Relaxed structures from a DFT study of HexSH adsorbed on hydroxylated α-Al2O3(0001), with 15.3 bridging OH per nm²

They can include metastable forms and reference structures, such as a clean host or a free molecule. Learned potentials proposed many of the starting structures, and made any amorphous part.

A slab (Al49C6H35O84S), relaxed in r2SCAN+rVV10 with the first 35 atoms held:
175
Lattice="12.5758 0 0 -6.2879 10.891 0 0 0 31" pbc="T T F"
Al 0.001 0 5
Al 8.085 1.556 5
Al 3.594 3.112 5
Al -0.897 4.668 5
Al 7.187 6.224 5
Al 2.696 7.78 5
Al -1.796 9.335 5
O 11.002 0.59 5.137
O 1.299 1.069 5.137
O 3.871 1.453 5.137
O 6.511 2.146 5.137
O 9.383 2.625 5.137
O -0.621 3.009 5.137
O 2.019 3.702 5.137
O 4.892 4.181 5.137
O 7.464 4.565 5.137
O -2.472 5.258 5.137
O 0.401 5.737 5.137
O 2.972 6.121 5.137
O 5.612 6.814 5.137
O -4.091 7.293 5.137
O -1.519 7.677 5.137
O 1.121 8.369 5.137
O 3.994 8.848 5.137
O 6.565 9.233 5.137
O -3.37 9.925 5.137
O -0.498 10.404 5.137
O 2.074 10.789 5.137
Al 5.391 1.038 6.002
Al 0.899 2.594 6.002
Al 8.984 4.149 6.002
Al 4.492 5.705 6.002
Al 0.001 7.261 6.002
Al -4.49 8.817 6.002
Al 3.594 10.373 6.002
Al 2.696 0.519 6.28
Al 10.78 2.075 6.281
Al 6.289 3.631 6.281
Al 1.797 5.188 6.281
Al -2.694 6.743 6.281
Al 5.39 8.298 6.281
Al 0.899 9.854 6.281
O 4.276 0.065 7.281
O 6.789 0.559 7.278
O 9.598 0.933 7.279
O -0.216 1.621 7.28
O 2.298 2.115 7.278
O 5.107 2.489 7.278
O 7.868 3.177 7.281
O 10.382 3.671 7.277
O 0.615 4.044 7.279
O 3.376 4.733 7.281
O 5.89 5.227 7.278
O 8.699 5.601 7.278
O -1.115 6.289 7.28
O 1.399 6.783 7.278
O 4.207 7.156 7.28
O 6.97 7.845 7.281
O -3.092 8.339 7.278
O -0.283 8.712 7.279
O 2.479 9.4 7.281
O 4.992 9.894 7.279
O -4.774 10.269 7.279
Al 3.595 3.111 8.147
Al 0.001 -0.001 8.15
Al 8.087 1.554 8.151
Al -0.898 4.667 8.151
Al 7.187 6.222 8.151
Al 2.695 7.778 8.153
Al -1.795 9.333 8.151
Al 5.39 1.037 8.61
Al 0.895 2.596 8.611
Al 8.98 4.15 8.611
Al 4.488 5.707 8.613
Al -0.002 7.261 8.612
Al -4.494 8.818 8.611
Al 3.591 10.372 8.612
O 8.361 0.12 9.465
O 11.186 0.479 9.468
O 1.113 0.968 9.466
O 3.87 1.676 9.462
O 6.695 2.033 9.468
O 9.196 2.52 9.466
O -0.625 3.23 9.462
O 2.203 3.587 9.472
O 4.708 4.074 9.464
O 7.462 4.789 9.463
O -2.289 5.145 9.466
O 0.212 5.63 9.463
O 2.968 6.341 9.466
O 5.796 6.701 9.469
O 8.299 7.188 9.466
O -1.522 7.901 9.463
O 1.305 8.257 9.468
O 3.807 8.743 9.467
O 6.564 9.457 9.464
O -3.187 9.814 9.469
O -0.684 10.3 9.467
Al 2.696 0.518 10.381
Al 10.778 2.074 10.386
Al 6.294 3.63 10.386
Al 1.791 5.183 10.395
Al -2.693 6.741 10.386
Al 5.39 8.298 10.391
Al 0.9 9.851 10.388
Al 12.555 0.021 10.72
Al 8.062 1.575 10.722
Al 3.581 3.128 10.712
Al -0.921 4.688 10.722
Al 7.165 6.245 10.722
Al 2.673 7.795 10.726
Al -1.819 9.355 10.724
O 6.938 0.443 11.611
H 4.832 0.595 11.644
O 9.604 1.1 11.572
O -0.418 1.547 11.628
O 2.465 2.003 11.629
H 0.325 2.175 11.621
O 5.118 2.655 11.567
O 7.664 3.097 11.628
O -2.048 3.555 11.609
H 8.418 3.711 11.649
O 0.615 4.214 11.569
O 3.182 4.65 11.62
O 6.041 5.112 11.611
O 8.706 5.767 11.566
O -1.324 6.21 11.624
O 1.538 6.667 11.6
H -0.567 6.819 11.648
O 4.215 7.322 11.568
O 6.768 7.767 11.626
O -2.944 8.224 11.612
H 7.521 8.382 11.648
O -0.278 8.88 11.569
O 2.273 9.318 11.632
O 5.142 9.783 11.607
O -4.765 10.446 11.567
O -2.216 10.88 11.629
H 3.928 5.275 11.652
H 3.027 9.932 11.651
H 7.332 0.157 12.438
H 2.913 1.666 12.41
H -1.654 3.285 12.442
H 6.433 4.826 12.439
H -2.545 7.934 12.436
H 5.519 9.501 12.444
H 9.761 1.378 12.473
H 5.29 2.905 12.474
H 0.752 4.449 12.494
H 8.88 6.017 12.473
H 1.843 6.404 12.471
H 4.366 7.581 12.477
H -0.109 9.13 12.476
H -4.621 10.726 12.47
H 2.549 3.845 13.454
H 0.617 2.162 13.879
H 5.703 7.799 14.011
H 4.321 8.898 14.24
H -5.221 9.729 14.216
H 6.034 10.876 14.415
H 2.682 0.971 14.48
S 1.912 4.051 14.63
C 1.11 2.421 14.817
C 5.067 8.285 14.759
C -5.86 10.216 14.966
C 2.044 1.317 15.304
H 4.529 7.506 15.302
H 0.329 2.595 15.563
C 5.911 9.142 15.693
C 1.297 0.135 15.923
H 2.721 1.739 16.051
H 6.602 8.501 16.253
H 5.269 9.622 16.439
H -4.264 10.352 16.39
H 0.669 0.513 16.739

A slab (Al49C6H35O84S), relaxed in r2SCAN+rVV10 with the first 35 atoms held:
175
Lattice="12.5758 0 0 -6.2879 10.891 0 0 0 31" pbc="T T F"
Al 0.001 0 5
Al 8.085 1.556 5
Al 3.594 3.112 5
Al -0.897 4.668 5
Al 7.187 6.224 5
Al 2.696 7.78 5
Al -1.796 9.335 5
O 11.002 0.59 5.137
O 1.299 1.069 5.137
O 3.871 1.453 5.137
O 6.511 2.146 5.137
O 9.383 2.625 5.137
O -0.621 3.009 5.137
O 2.019 3.702 5.137
O 4.892 4.181 5.137
O 7.464 4.565 5.137
O -2.472 5.258 5.137
O 0.401 5.737 5.137
O 2.972 6.121 5.137
O 5.612 6.814 5.137
O -4.091 7.293 5.137
O -1.519 7.677 5.137
O 1.121 8.369 5.137
O 3.994 8.848 5.137
O 6.565 9.233 5.137
O -3.37 9.925 5.137
O -0.498 10.404 5.137
O 2.074 10.789 5.137
Al 5.391 1.038 6.002
Al 0.899 2.594 6.002
Al 8.984 4.149 6.002
Al 4.492 5.705 6.002
Al 0.001 7.261 6.002
Al -4.49 8.817 6.002
Al 3.594 10.373 6.002
Al 2.695 0.519 6.281
Al 10.78 2.075 6.281
Al 6.289 3.631 6.281
Al 1.797 5.187 6.281
Al -2.694 6.742 6.281
Al 5.391 8.299 6.281
Al 0.899 9.854 6.28
O 4.275 0.066 7.281
O 6.788 0.559 7.278
O 9.597 0.933 7.279
O -0.216 1.621 7.28
O 2.298 2.115 7.278
O 5.106 2.489 7.28
O 7.868 3.177 7.282
O 10.382 3.67 7.278
O 0.615 4.045 7.278
O 3.377 4.734 7.279
O 5.891 5.227 7.278
O 8.699 5.6 7.279
O -1.114 6.288 7.28
O 1.399 6.783 7.278
O 4.208 7.157 7.28
O 6.971 7.845 7.282
O -3.092 8.338 7.278
O -0.283 8.712 7.278
O 2.479 9.401 7.281
O 4.992 9.894 7.278
O -4.774 10.268 7.279
Al -1.796 9.333 8.146
Al 8.086 1.554 8.152
Al 3.594 3.112 8.15
Al -0.897 4.666 8.151
Al 7.188 6.222 8.152
Al 2.696 7.778 8.152
Al -6.286 10.89 8.151
Al 5.386 1.038 8.611
Al 0.896 2.594 8.611
Al 8.981 4.15 8.611
Al 4.489 5.708 8.611
Al -0.001 7.26 8.611
Al -4.494 8.817 8.613
Al 3.592 10.373 8.612
O 8.359 0.121 9.464
O 11.186 0.477 9.466
O 1.112 0.962 9.464
O 3.869 1.676 9.469
O 6.692 2.032 9.471
O 9.196 2.518 9.466
O -0.622 3.233 9.462
O 2.204 3.592 9.465
O 4.706 4.078 9.464
O 7.462 4.789 9.464
O -2.289 5.145 9.467
O 0.214 5.632 9.465
O 2.97 6.344 9.465
O 5.796 6.701 9.469
O 8.3 7.187 9.468
O -1.522 7.898 9.46
O 1.306 8.257 9.467
O 3.807 8.744 9.467
O 6.564 9.456 9.465
O -3.187 9.814 9.471
O -0.682 10.297 9.464
Al 2.69 0.518 10.392
Al 10.782 2.073 10.387
Al 6.289 3.631 10.383
Al 1.797 5.185 10.388
Al -2.694 6.738 10.392
Al 5.392 8.298 10.391
Al 0.903 9.852 10.387
Al 12.554 0.019 10.723
Al 8.064 1.576 10.724
Al 3.571 3.132 10.72
Al -0.92 4.687 10.721
Al 7.164 6.246 10.725
Al 2.674 7.799 10.724
Al -1.811 9.342 10.707
O 6.939 0.445 11.617
H 4.845 0.595 11.637
O 9.605 1.097 11.564
O -0.425 1.542 11.625
O 2.435 2.004 11.592
H 0.327 2.158 11.646
O 5.112 2.666 11.576
O 7.665 3.104 11.619
O -2.047 3.556 11.603
H 8.417 3.722 11.631
O 0.62 4.213 11.569
O 3.171 4.651 11.631
O 6.042 5.111 11.616
O 8.704 5.769 11.573
O -1.322 6.207 11.626
O 1.549 6.667 11.611
O 4.215 7.321 11.569
O 6.762 7.766 11.629
O -2.939 8.227 11.61
O -0.273 8.877 11.561
O 2.273 9.322 11.628
O 5.14 9.78 11.611
H 3.029 9.933 11.647
O -4.77 10.446 11.58
O -2.2 10.874 11.615
H 3.922 5.269 11.652
H -0.571 6.823 11.652
H 7.513 8.383 11.659
H 7.342 0.145 12.435
H -1.668 3.28 12.441
H 6.453 4.827 12.436
H 1.94 6.384 12.44
H 5.53 9.503 12.444
H 9.798 1.31 12.477
H 2.731 1.766 12.473
H 5.245 3.005 12.461
H 0.779 4.476 12.475
H 8.874 6.022 12.481
H 4.388 7.573 12.476
H -2.569 7.952 12.453
H -0.107 9.093 12.478
H -4.653 10.7 12.499
H -2.714 10.178 13.357
H 4.32 1.524 13.672
H 9.083 2.99 13.796
H 6.717 2.11 13.864
H 7.237 4.413 14.648
S -3.11 9.934 14.635
C 4.176 1.638 14.75
H 4.904 3.649 14.815
H 3.151 1.989 14.906
C 6.628 2.371 14.926
C 9.013 3.217 14.862
H 9.678 4.057 15.072
C 7.568 3.535 15.218
C 5.17 2.681 15.261
H -0.949 10.774 15.27
C 4.322 0.26 15.377
H 9.376 2.354 15.428
H 6.965 1.495 15.492
H 5.057 2.812 16.344
H 7.489 3.817 16.274
H 4.089 0.282 16.444

A slab (Al49C6H35O84S), relaxed in r2SCAN+rVV10 with the first 35 atoms held:
175
Lattice="12.5758 0 0 -6.2879 10.891 0 0 0 31" pbc="T T F"
Al 0.001 0 5
Al 8.085 1.556 5
Al 3.594 3.112 5
Al -0.897 4.668 5
Al 7.187 6.224 5
Al 2.696 7.78 5
Al -1.796 9.335 5
O 11.002 0.59 5.137
O 1.299 1.069 5.137
O 3.871 1.453 5.137
O 6.511 2.146 5.137
O 9.383 2.625 5.137
O -0.621 3.009 5.137
O 2.019 3.702 5.137
O 4.892 4.181 5.137
O 7.464 4.565 5.137
O -2.472 5.258 5.137
O 0.401 5.737 5.137
O 2.972 6.121 5.137
O 5.612 6.814 5.137
O -4.091 7.293 5.137
O -1.519 7.677 5.137
O 1.121 8.369 5.137
O 3.994 8.848 5.137
O 6.565 9.233 5.137
O -3.37 9.925 5.137
O -0.498 10.404 5.137
O 2.074 10.789 5.137
Al 5.391 1.038 6.002
Al 0.899 2.594 6.002
Al 8.984 4.149 6.002
Al 4.492 5.705 6.002
Al 0.001 7.261 6.002
Al -4.49 8.817 6.002
Al 3.594 10.373 6.002
Al 2.696 0.52 6.281
Al 10.78 2.075 6.281
Al 6.288 3.631 6.281
Al 1.798 5.187 6.281
Al -2.694 6.743 6.28
Al 5.39 8.299 6.281
Al 0.899 9.854 6.28
O 4.275 0.066 7.281
O 6.789 0.559 7.277
O 9.598 0.933 7.279
O -0.216 1.622 7.282
O 2.297 2.115 7.279
O 5.106 2.489 7.278
O 7.869 3.178 7.28
O 10.382 3.671 7.278
O 0.615 4.045 7.279
O 3.377 4.733 7.281
O 5.891 5.227 7.278
O 8.7 5.601 7.279
O -1.115 6.288 7.281
O 1.399 6.783 7.279
O 4.208 7.157 7.279
O 6.97 7.846 7.279
O -3.092 8.339 7.277
O -0.283 8.712 7.278
O 2.479 9.4 7.281
O 4.992 9.895 7.279
O -4.775 10.269 7.28
Al 8.085 1.554 8.149
Al -1.794 9.335 8.15
Al 0.001 -0.001 8.152
Al 3.595 3.111 8.154
Al -0.897 4.666 8.151
Al 7.187 6.224 8.151
Al 2.697 7.778 8.152
Al 5.387 1.039 8.612
Al 0.898 2.594 8.612
Al 8.979 4.15 8.609
Al 4.49 5.705 8.613
Al 0 7.262 8.61
Al -4.494 8.82 8.611
Al 3.591 10.373 8.611
O 8.36 0.12 9.463
O 11.186 0.477 9.469
O 1.112 0.965 9.468
O 3.869 1.677 9.466
O 6.694 2.034 9.465
O 9.199 2.52 9.464
O -0.623 3.232 9.466
O 2.203 3.589 9.47
O 4.704 4.074 9.464
O 7.462 4.789 9.465
O -2.289 5.143 9.47
O 0.214 5.631 9.467
O 2.971 6.345 9.464
O 5.797 6.704 9.466
O 8.298 7.192 9.462
O -1.519 7.901 9.461
O 1.304 8.257 9.47
O 3.807 8.744 9.467
O 6.564 9.456 9.465
O -3.187 9.813 9.47
O -0.684 10.3 9.465
Al 2.697 0.519 10.389
Al 10.781 2.072 10.383
Al 6.285 3.628 10.393
Al 1.8 5.184 10.387
Al -2.693 6.745 10.376
Al 5.391 8.296 10.388
Al 0.899 9.853 10.391
Al 12.555 0.019 10.723
Al 8.063 1.572 10.716
Al 3.576 3.132 10.729
Al -0.919 4.687 10.723
Al 7.163 6.241 10.722
Al 2.672 7.801 10.724
Al -1.817 9.359 10.72
O 6.936 0.448 11.609
O 9.605 1.1 11.565
O -0.421 1.543 11.629
O 2.448 2 11.613
H 0.337 2.153 11.646
O 5.116 2.663 11.577
O 7.675 3.101 11.61
O -2.038 3.554 11.625
H 8.424 3.719 11.587
O 0.621 4.212 11.57
O 3.169 4.656 11.627
O 6.028 5.116 11.591
H 3.926 5.267 11.646
O 8.713 5.779 11.561
O -1.316 6.213 11.623
O 1.546 6.668 11.612
H -0.558 6.823 11.632
O 4.213 7.327 11.57
O 6.767 7.762 11.633
O -2.934 8.222 11.615
O -0.277 8.883 11.569
O 2.271 9.322 11.629
O 5.144 9.778 11.612
O -4.768 10.434 11.571
O -2.219 10.878 11.629
H 4.821 0.605 11.656
H 7.517 8.38 11.653
H 3.023 9.938 11.652
H 7.312 0.179 12.45
H 2.846 1.719 12.441
H -1.604 3.235 12.42
H 8.852 6.109 12.448
H 1.946 6.381 12.437
H -2.504 7.921 12.42
H 5.54 9.493 12.438
H 9.762 1.359 12.473
H 5.295 2.915 12.487
H 0.795 4.469 12.475
H 6.288 4.847 12.477
H 4.374 7.591 12.475
H -0.127 9.158 12.473
H -4.601 10.698 12.475
H 8.552 4.31 13.529
H -0.689 7.369 13.942
H -2.044 9.504 14.006
H -1.778 5.101 14.188
H 7.71 5.599 14.394
H -3.156 7.161 14.372
C 8.134 4.597 14.494
S 6.766 3.414 14.714
H -0.44 9.772 14.686
C -1.376 9.222 14.825
C -1.138 7.718 14.88
C -2.41 6.915 15.14
C -2.148 5.411 15.173
C 9.22 4.551 15.557
H 9.536 3.511 15.684
H -0.413 7.489 15.668
H 6.264 3.953 15.839
H -1.823 9.582 15.755
H -1.34 5.218 15.888
H -2.854 7.233 16.092
H 8.819 4.875 16.523

A slab (Al49C6H35O84S), relaxed in r2SCAN+rVV10 with the first 35 atoms held:
175
Lattice="12.5758 0 0 -6.2879 10.891 0 0 0 31" pbc="T T F"
Al 0.001 0 5
Al 8.085 1.556 5
Al 3.594 3.112 5
Al -0.897 4.668 5
Al 7.187 6.224 5
Al 2.696 7.78 5
Al -1.796 9.335 5
O 11.002 0.59 5.137
O 1.299 1.069 5.137
O 3.871 1.453 5.137
O 6.511 2.146 5.137
O 9.383 2.625 5.137
O -0.621 3.009 5.137
O 2.019 3.702 5.137
O 4.892 4.181 5.137
O 7.464 4.565 5.137
O -2.472 5.258 5.137
O 0.401 5.737 5.137
O 2.972 6.121 5.137
O 5.612 6.814 5.137
O -4.091 7.293 5.137
O -1.519 7.677 5.137
O 1.121 8.369 5.137
O 3.994 8.848 5.137
O 6.565 9.233 5.137
O -3.37 9.925 5.137
O -0.498 10.404 5.137
O 2.074 10.789 5.137
Al 5.391 1.038 6.002
Al 0.899 2.594 6.002
Al 8.984 4.149 6.002
Al 4.492 5.705 6.002
Al 0.001 7.261 6.002
Al -4.49 8.817 6.002
Al 3.594 10.373 6.002
Al 2.696 0.52 6.281
Al 10.78 2.075 6.28
Al 6.288 3.631 6.281
Al 1.798 5.187 6.281
Al -2.694 6.742 6.28
Al 5.39 8.299 6.281
Al 0.899 9.854 6.28
O 4.274 0.065 7.281
O 6.788 0.559 7.277
O 9.597 0.933 7.279
O -0.216 1.622 7.28
O 2.297 2.116 7.278
O 5.106 2.489 7.279
O 7.869 3.177 7.281
O 10.382 3.671 7.278
O 0.615 4.045 7.279
O 3.377 4.733 7.282
O 5.891 5.226 7.278
O 8.7 5.601 7.279
O -1.114 6.288 7.281
O 1.4 6.782 7.279
O 4.208 7.156 7.279
O 6.97 7.845 7.281
O -3.092 8.338 7.278
O -0.283 8.711 7.278
O 2.478 9.4 7.28
O 4.992 9.894 7.278
O -4.774 10.268 7.279
Al 7.187 6.221 8.149
Al -1.794 9.334 8.149
Al 0.001 0 8.151
Al 8.085 1.554 8.151
Al 3.594 3.11 8.155
Al -0.896 4.666 8.151
Al 2.697 7.778 8.151
Al 5.386 1.038 8.613
Al 0.897 2.594 8.612
Al 8.981 4.149 8.611
Al 4.489 5.704 8.613
Al 0 7.26 8.611
Al -4.495 8.818 8.611
Al 3.59 10.374 8.611
O 8.36 0.121 9.464
O 11.185 0.479 9.466
O 1.111 0.964 9.464
O 3.866 1.677 9.463
O 6.695 2.034 9.466
O 9.197 2.521 9.466
O -0.623 3.232 9.463
O 2.204 3.59 9.47
O 4.705 4.075 9.468
O 7.464 4.79 9.463
O -2.289 5.145 9.469
O 0.214 5.631 9.467
O 2.971 6.344 9.465
O 5.796 6.702 9.469
O 8.302 7.189 9.466
O -1.52 7.898 9.464
O 1.304 8.257 9.469
O 3.806 8.744 9.464
O 6.563 9.456 9.464
O -3.191 9.807 9.475
O -0.682 10.296 9.461
Al 2.694 0.518 10.391
Al 10.78 2.073 10.387
Al 6.289 3.63 10.386
Al 1.8 5.184 10.389
Al -2.693 6.739 10.38
Al 5.388 8.298 10.387
Al 0.901 9.854 10.39
Al 12.554 0.02 10.721
Al 8.063 1.577 10.723
Al 3.571 3.128 10.732
Al -0.919 4.685 10.723
Al 7.167 6.242 10.717
Al 2.671 7.8 10.721
Al -1.813 9.353 10.716
O 6.935 0.446 11.607
H 4.825 0.608 11.639
O 9.604 1.1 11.568
O -0.424 1.541 11.628
O 2.444 1.997 11.61
H 0.332 2.154 11.648
O 5.117 2.654 11.564
O 7.662 3.099 11.629
O -2.045 3.555 11.611
O 0.622 4.21 11.568
O 3.171 4.653 11.633
O 6.042 5.113 11.603
O 8.707 5.774 11.572
O -1.314 6.21 11.627
O 1.546 6.667 11.608
H -0.55 6.813 11.641
O 4.211 7.329 11.575
O 6.77 7.77 11.616
O -2.915 8.217 11.647
H 7.513 8.397 11.64
O -0.275 8.883 11.572
O 2.274 9.322 11.627
O 5.135 9.78 11.604
H 3.026 9.937 11.646
O -4.775 10.444 11.582
O -2.211 10.879 11.605
H 8.415 3.712 11.655
H 3.926 5.266 11.658
H 7.312 0.168 12.445
H -1.649 3.268 12.437
H 6.422 4.813 12.432
H 1.938 6.384 12.438
H -2.418 7.859 12.39
H 5.506 9.517 12.449
H 9.771 1.355 12.474
H 2.781 1.718 12.467
H 5.297 2.867 12.48
H 0.795 4.458 12.476
H 8.858 6.062 12.472
H 4.345 7.62 12.477
H -0.133 9.16 12.478
H -4.638 10.775 12.475
H 5.945 6.789 13.602
H -3.31 9.536 13.608
H 6.926 9.178 13.968
S -2.96 10.54 14.432
H 5.431 4.497 14.482
H 7.162 4.85 14.608
C 5.886 6.611 14.679
C 6.169 5.142 14.966
H 4.862 6.852 14.991
C 6.597 9.021 15.002
H 5.516 9.209 15.015
H 7.878 7.283 15.127
C 6.847 7.563 15.381
H 0.676 0.158 15.635
C -5.311 10.037 15.923
H 6.138 4.928 16.038
C -3.789 9.972 15.956
H -3.432 8.972 16.204
H 6.758 7.444 16.469
H -3.404 10.644 16.725
H -5.676 9.875 16.945
